Relaxed point defects in Cd2Al6Te11 (C2)

Each is one defect in a periodic cell, named by the atoms that it adds and removes. Nearby atoms may have rearranged, and its site needn't be the most stable one. Unless it was free, the lattice is the bulk crystal's, which may come from another functional.

One Te vacancy (Al18Cd6Te32, charge +2), relaxed in r2SCAN+rVV10:
56
Lattice="-6.8654 9.0411 -0.1147 -6.8654 -9.0411 -0.1147 -3.8682 0 14.6062" pbc="T T T"
Te -8.802 -4.372 0.363
Te -8.806 1.677 0.375
Te -1.957 -1.379 0.548
Al -10.965 -3.054 1.095
Al -10.951 2.998 1.147
Al -4.072 0.028 1.276
Te -12.922 1.325 1.644
Te -6.099 -1.608 1.738
Te -6.135 4.39 1.78
Cd -8.175 -6.045 2.533
Cd -8.256 0.005 2.572
Cd -8.203 6.085 2.685
Te -10.279 -1.823 3.326
Te -10.331 4.334 3.371
Te -3.423 1.352 3.492
Al -12.243 -0.119 3.72
Al -5.414 -2.981 3.847
Al -5.44 2.978 3.88
Te -7.502 -4.371 4.75
Te -7.58 1.731 4.704
Te -7.597 7.904 4.776
Te -11.229 1.333 5.721
Te -11.572 -4.444 5.818
Te -4.633 -1.396 5.851
Al -12.657 3.415 6.104
Al -6.878 -0.095 6.456
Al -6.844 6.136 6.552
Te -8.796 -1.642 7.188
Te -8.802 4.585 7.186
Al -10.756 6.142 7.819
Al -10.723 -0.102 7.917
Al -4.907 3.402 8.247
Te -6.021 -4.448 8.543
Te -12.969 -1.404 8.521
Te -6.361 1.342 8.649
Te -10.097 -4.373 9.624
Te -10.004 7.908 9.596
Te -10.023 1.724 9.668
Al -12.192 -2.989 10.525
Al -12.157 2.983 10.489
Al -5.357 -0.116 10.654
Te -14.172 1.352 10.878
Te -7.317 -1.826 11.043
Te -7.277 4.332 11.006
Cd -9.398 6.089 11.69
Cd -9.423 -6.049 11.841
Cd -9.344 -0.002 11.799
Te -11.503 -1.612 12.632
Te -11.463 4.39 12.594
Te -4.679 1.325 12.732
Al -13.526 0.028 13.096
Al -6.652 2.999 13.226
Al -6.635 -3.056 13.276
Te -15.643 -1.374 13.825
Te -8.8 -4.372 14.009
Te -8.794 1.672 13.996

One Te vacancy (Al18Cd6Te32, charge -2), relaxed in r2SCAN+rVV10:
56
Lattice="-6.8654 9.0411 -0.1147 -6.8654 -9.0411 -0.1147 -3.8682 0 14.6062" pbc="T T T"
Te -8.677 1.481 0.236
Te -8.852 -4.334 0.432
Te -2.001 -1.644 0.772
Al -11.055 -3.065 1.221
Al -10.533 3.115 1.21
Al -4.029 -0.014 1.26
Te -12.696 1.514 1.688
Te -6.022 -1.6 1.87
Te -6.263 4.489 1.879
Cd -8.019 -5.946 2.627
Cd -8.195 0.001 2.577
Cd -9.685 5.191 2.597
Te -10.268 -1.713 3.365
Te -3.332 1.381 3.407
Al -12.285 -0.048 3.77
Al -5.372 3.017 3.81
Al -4.91 -2.906 3.981
Te -7.543 7.637 4.472
Te -7.239 -4.153 4.674
Te -7.545 1.786 4.681
Te -11.507 -4.456 5.746
Te -11.462 1.629 5.713
Te -4.645 -1.191 6.038
Al -6.826 6.096 6.404
Al -6.737 -5.939 6.509
Al -6.861 0.11 6.607
Te -8.725 -7.48 7.086
Te -8.847 4.628 7.112
Te -8.814 -1.447 7.221
Al -10.764 -6.04 7.736
Al -10.824 0.056 7.768
Al -10.805 6.147 7.814
Te -12.965 -1.442 8.399
Te -6.074 -4.41 8.6
Te -6.094 1.661 8.649
Te -10.036 -4.357 9.617
Te -10.067 1.754 9.649
Te -10.05 7.807 9.719
Al -12.19 -3.07 10.364
Al -12.219 3.008 10.474
Al -5.361 0.004 10.617
Te -14.164 1.276 10.884
Te -7.322 -1.693 11.049
Te -7.328 4.343 11.038
Cd -9.416 -6.071 11.792
Cd -9.412 0.045 11.8
Cd -9.436 6.048 11.835
Te -11.491 -1.735 12.505
Te -11.57 4.393 12.611
Te -4.689 1.327 12.798
Al -13.508 -0.119 13.06
Al -6.711 -2.988 13.286
Al -6.638 3.055 13.256
Te -15.672 -1.365 13.909
Te -8.776 -4.462 13.977
Te -8.751 1.678 14

One Te vacancy (Al18Cd6Te32, charge +1, atomic moments summing to 0.4 μB), relaxed in r2SCAN+rVV10:
56
Lattice="-6.8654 9.0411 -0.1147 -6.8654 -9.0411 -0.1147 -3.8682 0 14.6062" pbc="T T T"
Te -8.777 -4.398 0.387
Te -8.83 1.671 0.385
Te -1.964 -1.413 0.547
Al -10.946 -3.081 1.104
Al -10.982 2.978 1.135
Al -4.048 0.041 1.282
Te -6.093 -1.573 1.719
Te -12.931 1.296 1.651
Te -6.113 4.355 1.78
Cd -8.109 -6.005 2.626
Cd -8.274 0 2.59
Cd -8.14 6.078 2.694
Te -10.273 -1.853 3.332
Te -10.357 4.378 3.339
Te -3.381 1.346 3.491
Al -12.227 -0.131 3.744
Al -5.458 -2.922 3.851
Al -5.402 2.973 3.913
Te -7.556 1.72 4.7
Te -7.368 -4.419 4.848
Te -7.575 7.863 4.808
Te -11.2 1.3 5.701
Te -11.524 -4.526 5.845
Te -4.627 -1.375 5.875
Al -11.996 3.763 5.957
Al -6.896 -0.102 6.493
Al -6.749 6.058 6.545
Te -8.798 -1.689 7.185
Te -8.802 4.544 7.184
Al -10.849 6.062 7.828
Al -10.701 -0.103 7.879
Al -5.594 3.763 8.411
Te -6.075 -4.525 8.522
Te -12.973 -1.374 8.496
Te -6.397 1.303 8.671
Te -10.226 -4.418 9.524
Te -10.023 7.864 9.565
Te -10.044 1.72 9.673
Al -12.141 -2.922 10.517
Al -12.197 2.975 10.455
Al -5.372 -0.131 10.628
Te -14.216 1.346 10.881
Te -7.327 -1.854 11.038
Te -7.241 4.378 11.033
Cd -9.49 -6.006 11.746
Cd -9.459 6.078 11.679
Cd -9.324 -0.001 11.781
Te -11.487 4.353 12.591
Te -11.506 -1.574 12.65
Te -4.67 1.298 12.72
Al -13.55 0.04 13.09
Al -6.618 2.98 13.237
Al -6.653 -3.08 13.267
Te -15.635 -1.413 13.826
Te -8.821 -4.398 13.986
Te -8.769 1.67 13.987

One interstitial Te atom (Al18Cd6Te34, charge -2), loosely relaxed in r2SCAN+rVV10:
58
Lattice="-6.8654 9.0411 -0.1147 -6.8654 -9.0411 -0.1147 -3.8682 0 14.6062" pbc="T T T"
Te -8.805 1.452 0.256
Te -1.982 -1.391 0.436
Te -8.699 -4.383 0.508
Al -10.998 2.838 0.758
Al -10.85 -2.989 1.136
Al -4.12 -0.142 1.342
Te -13.029 1.316 1.571
Te -5.955 4.371 1.658
Te -5.953 -1.813 2.091
Cd -8.156 5.925 2.443
Cd -8.031 0.022 2.637
Cd -8.082 -5.955 2.76
Te -10.265 4.149 2.817
Te -10.252 -1.63 3.313
Te -3.368 1.307 3.435
Al -12.329 -0.058 3.719
Al -5.318 3.03 3.833
Al -4.978 -3.216 4.404
Te -7.589 2.013 4.647
Te -7.58 7.633 4.614
Te -7.408 -4.196 4.825
Te -11.23 -4.429 5.61
Te -11.566 1.693 5.556
Te -4.823 -1.024 6.03
Te -10.042 4.871 6.065
Al -13.221 -2.781 6.386
Al -6.852 -6.027 6.604
Al -6.913 0.358 6.581
Te -8.803 -1.249 7.142
Te -8.817 -7.595 7.157
Al -10.782 -6.021 7.704
Al -10.664 0.395 7.699
Al -4.389 -2.802 7.929
Te -12.747 -0.987 8.261
Te -7.565 4.918 8.276
Te -6.406 -4.426 8.696
Te -6.074 1.695 8.724
Te -10.211 -4.189 9.476
Te -10.019 2.049 9.648
Te -10.06 7.633 9.704
Al -12.618 -3.164 9.918
Al -12.311 3.029 10.463
Al -5.312 -0.046 10.58
Te -14.259 1.301 10.863
Te -7.385 -1.622 10.984
Cd -9.541 -5.956 11.536
Te -7.327 4.156 11.488
Cd -9.586 0.058 11.654
Cd -9.462 5.903 11.857
Te -11.664 -1.79 12.205
Te -11.68 4.367 12.641
Te -4.6 1.321 12.726
Al -13.517 -0.14 12.963
Al -6.781 -2.985 13.161
Al -6.627 2.845 13.552
Te -8.92 -4.395 13.795
Te -15.652 -1.395 13.865
Te -8.822 1.457 14.048

One interstitial Te atom (Al18Cd6Te34, charge -1, atomic moments summing to 0.5 μB), relaxed in r2SCAN+rVV10:
58
Lattice="-6.8654 9.0411 -0.1147 -6.8654 -9.0411 -0.1147 -3.8682 0 14.6062" pbc="T T T"
Te -8.815 1.519 0.286
Te -1.963 -1.367 0.427
Te -8.71 -4.361 0.476
Al -11.002 2.905 0.831
Al -10.86 -2.98 1.131
Al -4.098 -0.101 1.31
Te -13.016 1.345 1.584
Te -5.955 4.366 1.662
Te -5.984 -1.75 2.032
Cd -8.119 5.966 2.433
Cd -8.072 0.059 2.631
Cd -8.108 -5.943 2.724
Te -10.236 4.206 2.921
Te -10.252 -1.63 3.313
Te -3.358 1.296 3.435
Al -12.323 -0.054 3.711
Al -5.308 3.019 3.832
Al -5.038 -3.133 4.26
Te -7.564 7.631 4.629
Te -7.581 2.004 4.664
Te -7.388 -4.212 4.809
Te -11.164 -4.452 5.595
Te -11.573 1.633 5.617
Te -4.788 -1.1 6.011
Te -9.979 4.776 6.23
Al -13.169 -2.834 6.333
Al -6.913 0.295 6.544
Al -6.853 -6.044 6.601
Te -8.805 -1.302 7.143
Te -8.815 -7.61 7.154
Al -10.778 -6.042 7.705
Al -10.691 0.302 7.751
Al -4.452 -2.845 7.974
Te -7.644 4.805 8.093
Te -12.815 -1.085 8.29
Te -6.465 -4.45 8.71
Te -6.061 1.637 8.682
Te -10.241 -4.205 9.493
Te -10.033 2.012 9.632
Te -10.064 7.632 9.674
Al -12.586 -3.121 10.046
Al -12.311 3.018 10.464
Al -5.305 -0.05 10.585
Te -14.262 1.298 10.867
Te -7.375 -1.629 10.983
Te -7.38 4.208 11.388
Cd -9.512 -5.938 11.575
Cd -9.552 0.065 11.667
Cd -9.498 5.968 11.87
Te -11.636 -1.747 12.278
Te -11.665 4.366 12.632
Te -4.603 1.343 12.713
Al -13.52 -0.094 12.995
Al -6.759 -2.978 13.165
Al -6.614 2.901 13.474
Te -8.907 -4.359 13.827
Te -15.655 -1.364 13.875
Te -8.8 1.511 14.017

One interstitial Cd atom (Al18Cd7Te33, charge +2), relaxed in r2SCAN+rVV10:
58
Lattice="-6.8654 9.0411 -0.1147 -6.8654 -9.0411 -0.1147 -3.8682 0 14.6062" pbc="T T T"
Te -8.828 -4.357 0.3
Te -1.941 -1.368 0.417
Te -8.79 1.657 0.361
Al -10.956 -3.019 1.106
Al -4.128 -0.1 1.093
Al -10.952 2.983 1.068
Te -12.955 1.324 1.584
Te -6.117 -1.683 1.732
Te -6.083 4.34 1.697
Cd -8.309 5.902 2.381
Cd -8.077 -5.928 2.476
Cd -8.219 0.003 2.551
Te -3.482 1.469 3.178
Te -10.269 -1.754 3.327
Te -10.329 4.241 3.321
Al -12.175 0.002 3.705
Al -5.433 -3.122 3.801
Al -5.504 3.046 3.896
Te -7.346 7.509 4.56
Te -7.597 -4.314 4.706
Te -7.593 1.721 4.691
Cd -2.625 0.085 5.436
Te -11.501 1.541 5.749
Te -11.474 -4.471 5.763
Te -4.843 -1.583 5.938
Al -6.711 -5.989 6.519
Al -6.918 0.048 6.586
Al -6.775 5.952 6.663
Te -8.835 4.499 7.112
Te -8.846 -1.529 7.161
Te -8.714 -7.427 7.463
Al -10.896 -5.995 7.849
Al -10.831 -0.033 7.81
Al -10.786 5.963 7.9
Te -13.014 -1.429 8.497
Te -6.116 -4.472 8.608
Te -6.13 1.561 8.606
Te -10.067 -4.283 9.641
Te -10.053 1.728 9.592
Te -10.041 7.758 9.64
Al -12.233 -3.053 10.481
Al -12.201 2.939 10.471
Al -5.357 -0.071 10.58
Te -14.171 1.272 10.93
Te -7.328 -1.755 10.959
Te -7.329 4.288 10.975
Cd -9.412 -0.02 11.686
Cd -9.405 -6.035 11.752
Cd -9.39 6.013 11.77
Te -11.512 -1.658 12.581
Te -11.513 4.349 12.579
Te -4.666 1.349 12.681
Al -13.507 -0.026 13.12
Al -6.658 -3.054 13.151
Al -6.671 2.985 13.175
Te -15.661 -1.371 13.841
Te -8.798 -4.381 13.946
Te -8.821 1.62 13.901

One interstitial Cd atom (Al18Cd7Te33, charge +1, atomic moments summing to 0.3 μB), relaxed in r2SCAN+rVV10:
58
Lattice="-6.8654 9.0411 -0.1147 -6.8654 -9.0411 -0.1147 -3.8682 0 14.6062" pbc="T T T"
Te -8.803 -4.382 0.29
Te -1.926 -1.377 0.411
Te -8.787 1.651 0.354
Al -10.924 -3.035 1.091
Al -4.091 -0.084 1.111
Al -10.927 2.997 1.083
Te -12.897 1.314 1.612
Te -6.079 -1.666 1.737
Te -6.037 4.325 1.717
Cd -8.231 5.928 2.403
Cd -8.023 -5.922 2.493
Cd -8.188 0.015 2.557
Te -3.411 1.455 3.2
Te -10.213 -1.786 3.305
Te -10.286 4.281 3.314
Al -12.084 -0.005 3.734
Al -5.407 -3.104 3.82
Al -5.431 3.03 3.923
Te -7.297 7.544 4.581
Te -7.532 -4.329 4.723
Te -7.558 1.738 4.682
Cd -2.583 0.096 5.525
Te -11.243 1.53 5.692
Te -11.455 -4.491 5.809
Te -4.837 -1.545 5.944
Al -6.593 -6.111 6.465
Al -6.979 0.029 6.594
Al -6.757 5.932 6.662
Te -8.843 4.511 7.113
Te -8.856 -1.602 7.161
Te -8.718 -7.316 7.468
Al -10.816 -0.062 7.789
Al -11.009 -6.094 7.917
Al -10.817 5.954 7.892
Te -13.048 -1.402 8.479
Te -6.142 -4.483 8.561
Te -6.381 1.561 8.644
Te -10.129 -4.268 9.628
Te -10.106 1.724 9.598
Te -10.096 7.795 9.607
Al -12.265 2.941 10.433
Al -12.272 -3.031 10.462
Al -5.442 -0.062 10.531
Te -14.238 1.285 10.933
Te -7.373 -1.784 10.965
Te -7.379 4.322 10.984
Cd -9.467 -6.005 11.734
Cd -9.438 -0.016 11.687
Cd -9.459 6.055 11.739
Te -11.549 -1.643 12.574
Te -4.708 1.343 12.643
Te -11.548 4.347 12.55
Al -13.539 -0.01 13.11
Al -6.681 -3.059 13.157
Al -6.689 2.993 13.158
Te -15.673 -1.379 13.849
Te -8.816 1.612 13.91
Te -8.812 -4.391 13.957

One interstitial Al atom (Al19Cd6Te33, charge +3), relaxed in r2SCAN+rVV10:
58
Lattice="-6.8654 9.0411 -0.1147 -6.8654 -9.0411 -0.1147 -3.8682 0 14.6062" pbc="T T T"
Te -8.799 1.681 0.348
Te -8.813 -4.351 0.375
Te -1.989 -1.303 0.491
Al -10.99 2.926 1.023
Al -10.958 -3.006 1.086
Al -4.113 0.06 1.264
Te -13.003 1.387 1.666
Te -6.11 4.383 1.718
Te -6.087 -1.64 1.771
Cd -8.338 -0.1 2.414
Cd -8.033 6.211 2.547
Cd -8.273 -5.981 2.582
Te -10.315 4.501 3.185
Te -10.338 -1.767 3.363
Te -3.473 1.321 3.502
Al -12.273 -0.057 3.702
Al -5.354 3.105 3.858
Al -5.527 -2.916 3.978
Te -7.487 1.616 4.63
Te -7.613 -4.259 4.721
Te -7.582 7.84 4.772
Al -9.543 3.143 5.297
Te -11.503 -4.453 5.801
Te -11.622 1.549 5.845
Te -4.657 -1.358 5.93
Al -6.698 6.109 6.534
Al -6.934 -5.898 6.628
Al -6.843 -0.01 6.745
Te -8.828 -7.517 7.196
Te -8.869 -1.504 7.15
Te -8.813 4.618 7.324
Al -10.819 -6.031 7.872
Al -10.979 6.116 7.881
Al -10.795 -0.035 7.971
Te -13.029 -1.415 8.526
Te -6.18 -4.417 8.668
Te -6.152 1.63 8.671
Te -10.06 -4.266 9.655
Te -10.065 1.768 9.694
Te -10.064 7.791 9.657
Al -12.217 -3.045 10.508
Al -12.247 2.984 10.526
Al -5.372 -0.024 10.638
Te -14.218 1.302 10.888
Te -7.344 -1.707 11.033
Te -7.341 4.343 11.04
Cd -9.427 -6.001 11.774
Cd -9.401 0.022 11.826
Cd -9.429 6.063 11.804
Te -11.531 -1.635 12.615
Te -11.545 4.4 12.625
Te -4.667 1.383 12.735
Al -13.541 0 13.074
Al -6.679 -3 13.236
Al -6.67 3.022 13.228
Te -15.684 -1.317 13.873
Te -8.824 -4.355 13.998
Te -8.822 1.701 13.999

One interstitial Al atom (Al19Cd6Te33, charge +2, atomic moments summing to 0.4 μB), relaxed in r2SCAN+rVV10:
58
Lattice="-6.8654 9.0411 -0.1147 -6.8654 -9.0411 -0.1147 -3.8682 0 14.6062" pbc="T T T"
Te -8.803 -4.321 0.375
Te -8.773 1.678 0.362
Te -1.956 -1.353 0.495
Al -10.946 -2.974 1.1
Al -10.942 2.946 1.089
Al -4.066 0.033 1.264
Te -12.967 1.383 1.618
Te -6.057 4.384 1.718
Te -6.038 -1.669 1.793
Cd -8.273 -0.096 2.449
Cd -8.184 -5.96 2.561
Cd -8.096 6.089 2.561
Te -10.287 4.378 3.322
Te -10.344 -1.716 3.363
Te -3.344 1.313 3.468
Al -12.341 -0.061 3.696
Al -5.224 3.092 3.831
Al -5.472 -2.986 3.989
Te -7.304 1.627 4.556
Te -7.635 -4.233 4.714
Te -7.629 7.791 4.721
Al -9.486 2.922 5.536
Te -11.498 -4.424 5.803
Te -11.874 1.508 5.84
Te -4.647 -1.377 5.923
Al -6.705 6.146 6.528
Al -7.063 -5.924 6.624
Al -6.829 0.014 6.667
Te -8.891 -1.436 7.104
Te -8.949 -7.52 7.237
Te -8.746 4.717 7.393
Al -10.912 -6.007 7.886
Al -10.837 0.035 7.902
Al -10.956 6.11 7.871
Te -13.014 -1.389 8.521
Te -6.195 -4.416 8.624
Te -6.227 1.623 8.659
Te -10.084 -4.249 9.654
Te -10.084 1.816 9.656
Te -10.109 7.804 9.673
Al -12.23 -3.014 10.501
Al -12.271 3.003 10.49
Al -5.412 -0.007 10.63
Te -14.228 1.309 10.888
Te -7.374 -1.703 11.024
Te -7.337 4.353 11.064
Cd -9.438 -5.989 11.769
Cd -9.42 0.063 11.781
Cd -9.444 6.064 11.796
Te -11.53 -1.606 12.607
Te -11.561 4.395 12.605
Te -4.682 1.39 12.73
Al -13.537 0.025 13.083
Al -6.686 -2.999 13.221
Al -6.669 3.038 13.252
Te -15.673 -1.315 13.858
Te -8.799 -4.38 14.012
Te -8.804 1.677 14.003

Te in place of one Cd atom (Al18Cd5Te34, charge +1, atomic moments summing to 0.6 μB), relaxed in r2SCAN+rVV10:
57
Lattice="-6.8654 9.0411 -0.1147 -6.8654 -9.0411 -0.1147 -3.8682 0 14.6062" pbc="T T T"
Te -8.782 1.778 0.214
Te -8.792 -4.41 0.377
Te -1.929 -1.364 0.515
Al -10.956 -3.097 1.066
Al -10.954 3.068 1.146
Al -4.079 -0.012 1.251
Te -12.875 1.329 1.653
Te -6.101 -1.661 1.759
Te -6.088 4.33 1.753
Cd -8.162 -6.065 2.581
Cd -8.181 6.033 2.607
Te -8.697 0.342 2.747
Te -10.407 -1.924 3.393
Te -10.262 4.299 3.37
Te -3.4 1.267 3.465
Al -12.293 -0.069 3.821
Al -5.383 -3.054 3.9
Al -5.288 3.024 3.897
Te -7.533 -4.322 4.699
Te -7.6 7.76 4.747
Te -7.423 1.929 4.934
Te -11.473 -4.41 5.794
Te -11.478 1.558 5.763
Te -4.607 -1.427 5.868
Al -6.783 -6.041 6.552
Al -6.744 -0.013 6.613
Al -6.808 6.043 6.58
Te -8.783 -1.492 7.126
Te -8.791 -7.528 7.179
Te -8.796 4.55 7.24
Al -10.768 -6.02 7.826
Al -10.78 -0.009 7.804
Al -10.814 6.04 7.807
Te -12.962 -1.41 8.484
Te -6.109 -4.446 8.579
Te -6.069 1.583 8.629
Te -10.03 -4.265 9.648
Te -10.044 1.733 9.637
Te -10.037 7.759 9.647
Al -12.212 -3.05 10.446
Al -12.212 2.976 10.429
Al -5.314 -0.034 10.6
Te -14.218 1.327 10.884
Te -7.301 -1.716 11.002
Te -7.308 4.291 11.014
Cd -9.429 -5.967 11.795
Cd -9.398 0.001 11.752
Cd -9.393 6.014 11.756
Te -11.525 -1.661 12.585
Te -11.551 4.363 12.584
Te -4.634 1.356 12.73
Al -13.527 -0.03 13.027
Al -6.648 -2.978 13.218
Al -6.644 2.991 13.213
Te -15.642 -1.375 13.856
Te -8.808 -4.293 14.012
Te -8.783 1.632 13.967

Te in place of one Al atom (Al17Cd6Te34, charge +3), relaxed in r2SCAN+rVV10:
57
Lattice="-6.8654 9.0411 -0.1147 -6.8654 -9.0411 -0.1147 -3.8682 0 14.6062" pbc="T T T"
Te -8.842 -4.372 0.334
Te -8.451 1.525 0.276
Te -1.935 -1.434 0.536
Al -10.94 -2.995 1.149
Te -10.775 3.027 1.138
Al -4.047 -0.051 1.31
Te -12.98 1.347 1.627
Te -6.048 4.356 1.75
Te -5.939 -1.806 1.859
Cd -8.23 -5.896 2.602
Cd -8.066 -0.113 2.621
Cd -8.071 6.064 2.653
Te -10.234 -1.721 3.354
Te -3.355 1.296 3.466
Al -12.151 -0.01 3.819
Al -5.357 2.966 3.886
Te -10.029 4.556 4.111
Al -5.365 -2.912 4.183
Te -7.537 1.73 4.669
Te -7.513 7.899 4.685
Te -7.526 -4.269 4.767
Te -11.478 -4.46 5.746
Te -11.505 1.586 5.811
Te -4.705 -1.187 6.031
Al -6.712 6.102 6.431
Al -6.839 -6.057 6.571
Al -6.945 0.105 6.662
Te -9.021 4.658 6.781
Te -8.81 -7.568 7.201
Te -8.865 -1.505 7.203
Al -10.811 -6.064 7.787
Al -10.875 -0.036 7.829
Al -11.013 6.164 7.849
Te -13.063 -1.502 8.484
Te -6.184 -4.452 8.597
Te -6.156 1.671 8.649
Te -10.049 -4.331 9.609
Te -10.08 1.775 9.583
Te -10.045 7.771 9.669
Al -12.233 -3.152 10.414
Al -12.223 3 10.453
Al -5.373 -0.015 10.564
Te -7.33 -1.732 10.949
Te -14.147 1.257 10.923
Te -7.431 4.323 11.011
Cd -9.393 0.022 11.649
Cd -9.497 -6.16 11.656
Cd -9.441 6.102 11.846
Te -11.406 -1.769 12.509
Te -11.548 4.379 12.603
Te -4.77 1.335 12.753
Al -13.402 -0.124 13.042
Al -6.63 -2.97 13.153
Al -6.759 3.02 13.211
Te -8.879 -4.363 13.825
Te -15.591 -1.29 13.902
Te -8.862 1.52 13.996

Te in place of one Al atom (Al17Cd6Te34, charge +2, atomic moments summing to 0.6 μB), relaxed in r2SCAN+rVV10:
57
Lattice="-6.8654 9.0411 -0.1147 -6.8654 -9.0411 -0.1147 -3.8682 0 14.6062" pbc="T T T"
Te -8.441 1.478 0.33
Te -8.813 -4.366 0.365
Te -1.926 -1.405 0.526
Te -10.854 2.995 1.044
Al -10.938 -3.005 1.151
Al -4.039 -0.024 1.295
Te -13.079 1.288 1.696
Te -6.063 4.362 1.742
Te -5.943 -1.771 1.855
Cd -8.246 -5.918 2.637
Cd -8.094 -0.132 2.646
Cd -8.122 6.044 2.629
Te -10.27 -1.732 3.368
Te -3.392 1.296 3.484
Al -12.208 -0.032 3.837
Al -5.386 2.969 3.879
Te -10.066 4.43 3.96
Al -5.331 -2.962 4.121
Te -7.548 1.719 4.685
Te -7.55 7.841 4.702
Te -7.515 -4.259 4.769
Te -11.506 -4.46 5.745
Te -11.526 1.569 5.819
Te -4.69 -1.243 6.004
Al -6.763 6.067 6.465
Al -6.837 -6.044 6.58
Al -6.913 0.08 6.644
Te -9.026 4.617 6.782
Te -8.814 -7.555 7.195
Te -8.858 -1.496 7.2
Al -10.812 -6.05 7.778
Al -10.87 -0.032 7.837
Al -10.971 6.131 7.837
Te -13.064 -1.489 8.483
Te -6.165 -4.454 8.612
Te -6.14 1.657 8.633
Te -10.052 -4.31 9.589
Te -10.071 1.766 9.599
Te -10.022 7.755 9.661
Al -12.223 -3.124 10.416
Al -12.211 2.998 10.473
Al -5.328 0.002 10.559
Te -7.297 -1.688 10.939
Te -14.149 1.277 10.939
Te -7.388 4.321 11.028
Cd -9.437 -6.065 11.687
Cd -9.379 0.031 11.693
Cd -9.43 6.081 11.85
Te -11.433 -1.732 12.512
Te -11.556 4.387 12.622
Te -4.677 1.355 12.731
Al -6.639 -2.942 13.148
Al -13.412 -0.083 13.082
Al -6.679 3.012 13.217
Te -8.922 -4.193 13.781
Te -15.595 -1.302 13.901
Te -8.783 1.574 13.983

Cd in place of one Te atom (Al18Cd7Te32, charge +2), relaxed in r2SCAN+rVV10:
57
Lattice="-6.8654 9.0411 -0.1147 -6.8654 -9.0411 -0.1147 -3.8682 0 14.6062" pbc="T T T"
Te -8.799 1.653 0.342
Te -8.83 -4.326 0.385
Te -1.934 -1.318 0.539
Al -10.986 -2.987 1.126
Al -10.93 3.017 1.115
Al -4.089 -0.021 1.287
Te -12.951 1.386 1.664
Te -6.092 -1.652 1.794
Te -6.164 4.46 1.797
Cd -8.181 -5.952 2.558
Cd -8.24 0.02 2.56
Cd -8.299 6.107 2.651
Te -10.319 -1.717 3.35
Te -10.302 4.287 3.37
Te -3.461 1.419 3.487
Al -12.243 0.01 3.777
Al -5.38 -3.047 3.898
Al -5.496 3.053 3.904
Te -7.606 1.733 4.71
Te -7.578 -4.286 4.777
Te -7.565 7.874 4.84
Te -11.525 -4.42 5.768
Te -11.46 1.537 5.822
Te -4.656 -1.41 5.909
Cd -9.034 -7.852 6.306
Al -6.629 -5.97 6.52
Al -6.858 0.006 6.542
Al -6.827 6.054 6.671
Te -8.805 -1.529 7.194
Te -8.827 4.528 7.174
Al -10.894 -6.063 7.748
Al -10.811 6.037 7.816
Al -10.758 -0.026 7.903
Te -6.136 -4.471 8.625
Te -12.942 -1.436 8.555
Te -6.114 1.551 8.587
Te -9.984 -4.405 9.566
Te -10.019 7.834 9.575
Te -10.007 1.742 9.689
Al -12.148 -3.122 10.469
Al -12.166 2.983 10.512
Al -5.325 -0.031 10.608
Te -14.152 1.31 10.878
Te -7.296 -1.715 11.039
Te -7.289 4.286 11.025
Cd -9.344 6.082 11.722
Cd -9.369 -6.025 11.808
Cd -9.371 0.023 11.839
Te -11.481 -1.689 12.584
Te -11.469 4.429 12.594
Te -4.645 1.372 12.725
Al -13.493 -0.032 13.073
Al -6.627 -2.999 13.249
Al -6.651 3.011 13.254
Te -15.654 -1.332 13.836
Te -8.779 -4.347 13.985
Te -8.797 1.68 14.058

Cd in place of one Te atom (Al18Cd7Te32, charge -2), relaxed in r2SCAN+rVV10:
57
Lattice="-6.8654 9.0411 -0.1147 -6.8654 -9.0411 -0.1147 -3.8682 0 14.6062" pbc="T T T"
Te -8.87 -4.385 0.42
Te -1.961 -1.419 0.474
Te -8.804 1.556 0.538
Al -11.052 -3.063 1.157
Al -4.107 -0.08 1.195
Al -10.887 3.036 1.216
Te -6.221 4.367 1.519
Te -12.88 1.375 1.67
Te -6.15 -1.683 1.812
Cd -8.236 -6.112 2.586
Cd -8.114 6.095 2.675
Cd -8.3 -0.114 2.827
Te -3.499 1.242 3.331
Te -10.256 4.362 3.405
Te -10.448 -1.912 3.485
Al -12.332 -0.06 3.827
Al -5.284 3.179 3.76
Al -5.421 -3.054 3.943
Te -7.562 -4.383 4.723
Te -7.472 1.803 4.676
Te -7.723 7.965 4.723
Cd -11.608 -4.365 5.646
Te -11.409 1.552 5.742
Te -4.689 -1.411 5.903
Al -6.698 6.172 6.476
Al -6.711 -6.086 6.56
Al -6.798 0.135 6.581
Te -8.76 -1.452 7.186
Te -8.757 4.676 7.202
Te -8.609 -7.54 7.413
Al -10.546 -5.77 7.54
Al -10.805 -0.016 7.821
Al -10.79 6.065 7.814
Te -5.918 1.689 8.532
Te -6.09 -4.434 8.564
Te -12.991 -1.313 8.564
Te -10.025 1.77 9.603
Te -9.992 -4.242 9.745
Te -10.063 7.778 9.689
Al -12.172 -3.009 10.431
Al -12.22 2.969 10.402
Al -5.342 0.06 10.529
Te -7.282 -1.687 10.986
Te -14.194 1.324 11.005
Te -7.296 4.331 11.016
Cd -9.426 -0.006 11.698
Cd -9.427 -5.971 11.829
Cd -9.411 6.017 11.786
Te -11.553 4.324 12.548
Te -11.521 -1.649 12.616
Te -4.675 1.376 12.729
Al -6.645 -3.028 13.18
Al -13.495 0.014 13.173
Al -6.672 3.023 13.222
Te -15.64 -1.359 13.869
Te -8.8 1.604 13.927
Te -8.751 -4.371 14.048
